Relaxed structures: Pm-3m TlCl(110) on P-4m2 HgCdTe2(100) [zincblende (110)]

3 cells of TlCl(110) on 2 of HgCdTe2(100), with [1-11] along [001]; the film is strained by −0.3% and −0.9% in the plane and +0.8% along its normal. The learned potential PET-MAD placed the film on the substrate, for up to three pairs of terminations. DFT then relaxed up to 6 Å on each side of the interface, with the rest of the substrate held and the rest of the film rigid, and the same atoms of each slab alone.

The interface (10 Cd, 21 Cl, 10 Hg, 20 Te and 21 Tl atoms), relaxed in r2SCAN+rVV10:
82
Lattice="0 6.5552 0 -9.2178 0 0 0 0 53.76" pbc="T T F"
Te -6.916 4.779 6.643
Te -2.307 4.779 6.643
Hg -4.61 6.106 7.441
Hg -0.001 6.106 7.441
Cd -6.911 3.359 9.083
Cd -2.302 3.359 9.083
Te -9.216 1.704 9.185
Te -4.607 1.704 9.185
Hg -4.609 0 11.465
Hg 0 0 11.465
Te -6.913 4.909 11.465
Te -2.304 4.909 11.465
Te -4.609 1.646 13.77
Te 0 1.646 13.77
Cd -6.913 3.278 13.77
Cd -2.304 3.278 13.77
Hg -4.609 0 16.074
Hg 0 0 16.074
Te -6.913 4.909 16.074
Te -2.304 4.909 16.074
Te -4.609 1.646 18.379
Te 0 1.646 18.379
Cd -6.913 3.278 18.379
Cd -2.304 3.278 18.379
Hg -4.609 0 20.683
Hg 0 0 20.683
Te -6.913 4.909 20.683
Te -2.304 4.909 20.683
Te -4.609 1.646 22.988
Te 0 1.646 22.988
Cd -6.913 3.278 22.988
Cd -2.304 3.278 22.988
Hg -0.077 0.058 25.331
Te -2.322 4.914 25.287
Te -6.913 4.972 25.28
Hg -4.562 0.096 25.379
Cd -6.908 2.832 27.051
Cd -2.256 3.215 27.508
Te -0.016 1.479 27.713
Te -4.545 1.573 27.783
Cl -1.998 4.365 29.839
Tl -8.105 5.793 30.269
Tl -2.273 0.791 30.569
Cl -7.929 2.276 30.932
Tl -5.037 3.13 30.957
Cl -5.087 6.25 31.032
Cl -0.382 6.269 33.077
Cl -3.402 1.966 33.449
Tl -0.279 3.098 33.37
Tl -6.575 0.84 33.503
Cl -6.483 4.162 33.641
Tl -3.44 5.281 33.576
Tl -1.894 0.896 36.186
Cl -8.039 1.988 36.186
Tl -4.966 3.081 36.186
Cl -1.894 4.173 36.186
Tl -8.039 5.266 36.186
Cl -4.966 6.359 36.186
Tl -6.503 0.896 38.891
Cl -3.43 1.988 38.891
Tl -0.357 3.081 38.891
Cl -6.503 4.173 38.891
Tl -3.43 5.266 38.891
Cl -0.357 6.359 38.891
Tl -1.894 0.896 41.595
Cl -8.039 1.988 41.595
Tl -4.966 3.081 41.595
Cl -1.894 4.173 41.595
Tl -8.039 5.266 41.595
Cl -4.966 6.359 41.595
Tl -6.501 0.893 44.336
Tl -0.356 3.078 44.336
Tl -3.428 5.263 44.336
Cl -3.432 1.988 44.388
Cl -6.505 4.173 44.388
Cl -0.36 6.358 44.388
Tl -1.903 0.892 47.036
Cl -8.049 1.98 46.968
Tl -4.975 3.077 47.036
Cl -1.903 4.165 46.968
Tl -8.048 5.262 47.036
Cl -4.976 6.35 46.968

The strained slab of Pm-3m TlCl(110) alone (21 Cl and 21 Tl atoms), relaxed in r2SCAN+rVV10:
42
Lattice="0 6.5552 0 -9.2178 0 0 0 0 30.24" pbc="T T F"
Tl -1.902 0.893 7.065
Cl -8.041 1.991 7.083
Tl -4.964 3.094 7.064
Cl -1.898 4.182 7.084
Tl -8.039 5.278 7.066
Cl -4.969 6.362 7.083
Cl -3.431 1.994 9.616
Cl -6.503 4.181 9.617
Cl -0.359 6.364 9.617
Tl -6.502 0.904 9.661
Tl -0.357 3.085 9.656
Tl -3.429 5.271 9.668
Tl -1.892 0.902 12.421
Cl -8.037 1.995 12.421
Tl -4.965 3.087 12.421
Cl -1.892 4.18 12.421
Tl -8.037 5.272 12.421
Cl -4.965 6.365 12.421
Tl -6.501 0.902 15.126
Cl -3.428 1.995 15.126
Tl -0.356 3.087 15.126
Cl -6.501 4.18 15.126
Tl -3.428 5.272 15.126
Cl -0.356 6.365 15.126
Tl -1.892 0.902 17.83
Cl -8.037 1.995 17.83
Tl -4.965 3.087 17.83
Cl -1.892 4.18 17.83
Tl -8.037 5.272 17.83
Cl -4.965 6.365 17.83
Tl -6.499 0.899 20.571
Cl -3.431 1.994 20.623
Tl -0.354 3.084 20.571
Cl -6.503 4.18 20.623
Tl -3.427 5.269 20.571
Cl -0.358 6.365 20.623
Cl -8.047 1.987 23.203
Cl -1.902 4.172 23.203
Cl -4.974 6.357 23.203
Tl -1.901 0.898 23.271
Tl -4.974 3.083 23.271
Tl -8.046 5.269 23.271

The interface (10 Cd, 21 Cl, 10 Hg, 20 Te and 21 Tl atoms), relaxed in r2SCAN+rVV10:
82
Lattice="0 6.5552 0 -9.2178 0 0 0 0 53.76" pbc="T T F"
Te -9.214 1.51 6.642
Te -4.606 1.51 6.642
Cd -6.91 2.846 7.463
Cd -2.301 2.846 7.463
Hg -9.215 0.12 9.066
Hg -4.606 0.12 9.066
Te -6.912 4.975 9.234
Te -2.304 4.975 9.234
Te -4.609 1.646 11.488
Te 0 1.646 11.488
Cd -6.913 3.278 11.488
Cd -2.304 3.278 11.488
Hg -4.609 0 13.792
Hg 0 0 13.792
Te -6.913 4.909 13.792
Te -2.304 4.909 13.792
Te -4.609 1.646 16.097
Te 0 1.646 16.097
Cd -6.913 3.278 16.097
Cd -2.304 3.278 16.097
Hg -4.609 0 18.401
Hg 0 0 18.401
Te -6.913 4.909 18.401
Te -2.304 4.909 18.401
Te -4.609 1.646 20.706
Te 0 1.646 20.706
Cd -6.913 3.278 20.706
Cd -2.304 3.278 20.706
Hg -4.609 0 23.01
Hg 0 0 23.01
Te -6.913 4.909 23.01
Te -2.304 4.909 23.01
Te -4.602 1.68 25.307
Te 0.001 1.666 25.299
Cd -6.935 3.319 25.352
Cd -2.279 3.336 25.385
Hg -4.626 6.073 27.066
Hg -9.178 6.277 27.289
Te -6.922 4.712 27.762
Te -2.27 4.8 27.788
Cl -8.925 0.969 29.982
Tl -5.98 2.033 30.441
Tl -9.215 3.93 30.626
Cl -2.837 2.871 30.996
Cl -5.674 5.473 30.976
Tl -2.73 6.325 30.98
Cl -7.357 2.867 33.136
Tl -7.282 6.209 33.436
Tl -4.32 4.011 33.467
Cl -1.154 5.11 33.461
Cl -4.24 0.788 33.638
Tl -1.214 1.883 33.58
Cl -8.871 0.772 36.198
Tl -5.798 1.864 36.198
Cl -2.725 2.957 36.198
Tl -8.871 4.049 36.198
Cl -5.798 5.142 36.198
Tl -2.725 6.234 36.198
Cl -4.262 0.772 38.903
Tl -1.189 1.864 38.903
Cl -7.334 2.957 38.903
Tl -4.262 4.049 38.903
Cl -1.189 5.142 38.903
Tl -7.334 6.234 38.903
Cl -8.871 0.772 41.607
Tl -5.798 1.864 41.607
Cl -2.725 2.957 41.607
Tl -8.871 4.049 41.607
Cl -5.798 5.142 41.607
Tl -2.725 6.234 41.607
Tl -1.188 1.861 44.348
Tl -4.26 4.046 44.348
Tl -7.333 6.231 44.348
Cl -4.264 0.772 44.4
Cl -7.337 2.957 44.4
Cl -1.192 5.142 44.4
Cl -8.88 0.764 46.98
Tl -5.807 1.861 47.048
Cl -2.735 2.949 46.98
Tl -8.88 4.046 47.048
Cl -5.808 5.134 46.98
Tl -2.734 6.231 47.048
